Relaxed crystal structures

BaZnOS (Cmcm), relaxed in PBE:
{"group": "Cmcm", "cell": {"a": 3.973, "b": 13.027, "c": 6.164}, "sites": [["Ba", "4c", 0, 0.3927, 0.25], ["Zn", "4c", 0, 0.0982, 0.25], ["O", "4a", 0, 0, 0], ["S", "4c", 0, 0.6931, 0.25]]}

BaLa2ZnO5 (I4/mcm), relaxed in PBE:
{"group": "I4/mcm", "cell": {"a": 6.939, "c": 11.698}, "sites": [["Ba", "4a", 0, 0, 0.25], ["La", "8h", 0.1761, 0.6761, 0], ["Zn", "4b", 0, 0.5, 0.25], ["O", "4c", 0, 0, 0], ["O", "16l", 0.3542, 0.8542, 0.1332]]}

BaZnSiO4 (P63), relaxed in PBE:
{"group": "P6_3", "cell": {"a": 5.277, "c": 8.954}, "sites": [["Ba", "2a", 0, 0, 0.25], ["Si", "2b", "1/3", "2/3", 0.049], ["Zn", "2b", "1/3", "2/3", 0.4521], ["O", "2b", "1/3", "2/3", 0.2317], ["O", "6c", 0.6382, 0.6825, -0.0076]]}

BaZn(SeO3)2 (R-3), relaxed in PBE:
{"group": "R-3", "cell": {"a": 5.486, "c": 18.012}, "sites": [["Ba", "3a", 0, 0, 0], ["Zn", "3b", 0, 0, 0.5], ["Se", "6c", 0, 0, 0.1998], ["O", "18f", 0.2317, -0.0855, 0.2414]]}

BaZnSiO4 (Cc), relaxed in PBE:
{"group": "Cc", "cell": {"a": 5.295, "b": 9.221, "c": 8.83, "beta": 89.28}, "sites": [["Ba", "4a", 0, 0.0012, 0.25], ["Si", "4a", 0.9749, 0.3354, 0.045], ["Zn", "4a", 0.9833, 0.3223, 0.4436], ["O", "4a", 0.9035, 0.3054, 0.2241], ["O", "4a", 0.2835, 0.3448, 0.0186], ["O", "4a", 0.8391, 0.4904, 0.9987], ["O", "4a", 0.8506, 0.2012, 0.9475]]}

BaZnB2O5 (C2), relaxed in PBE:
{"group": "C2", "cell": {"a": 6.316, "b": 9.264, "c": 4.269, "beta": 98.76}, "sites": [["Ba", "2b", 0, 0.616, 0.5], ["Zn", "2a", 0, 0.022, 0], ["B", "4c", 0.8264, 0.309, 0.1232], ["O", "2a", 0, 0.3753, 0], ["O", "4c", 0.7842, 0.1647, 0.09], ["O", "4c", 0.7005, 0.3963, 0.2779]]}

BaZnSi2O6 (I4/m), relaxed in PBE:
{"group": "I4/m", "cell": {"a": 7.446, "c": 10.168}, "sites": [["Ba", "4e", 0, 0, 0.2304], ["Zn", "4d", 0, 0.5, 0.25], ["Si", "8h", 0.2174, 0.3677, 0], ["O", "8h", 0.2688, 0.5837, 0], ["O", "16i", 0.1159, 0.3169, 0.136]]}

BaZn(SeO3)2 (P21/m), relaxed in PBE:
{"group": "P2_1/m", "cell": {"a": 10.208, "b": 5.507, "c": 7.024, "beta": 107.47}, "sites": [["Ba", "2e", 0.4614, 0.75, 0.2433], ["Zn", "2e", 0.2075, 0.25, 0.963], ["Se", "2e", 0.1037, 0.75, 0.0759], ["Se", "2e", 0.2914, 0.75, 0.6922], ["O", "2e", 0.9876, 0.75, 0.2097], ["O", "2e", 0.4387, 0.75, 0.6203], ["O", "4f", 0.2128, 0.5112, 0.1801], ["O", "4f", 0.3306, 0.5056, 0.8572]]}

BaZn(SeO3)2 (P-1), relaxed in PBE:
{"group": "P-1", "cell": {"a": 10.626, "b": 6.028, "c": 7.578, "alpha": 75.99, "beta": 106.44, "gamma": 98.53}, "sites": [["Ba", "2i", 0.4624, 0.7491, 0.23], ["Zn", "2i", 0.1904, 0.2987, 0.9826], ["Se", "2i", 0.1149, 0.773, 0.0245], ["Se", "2i", 0.3155, 0.6847, 0.6837], ["O", "2i", 1, 0.726, 0.1517], ["O", "2i", 0.4377, 0.667, 0.5825], ["O", "2i", 0.2099, 0.5412, 0.1322], ["O", "2i", 0.2267, -0.0192, 0.1221], ["O", "2i", 0.3187, 0.409, 0.831], ["O", "2i", 0.3908, 0.8562, 0.8399]]}
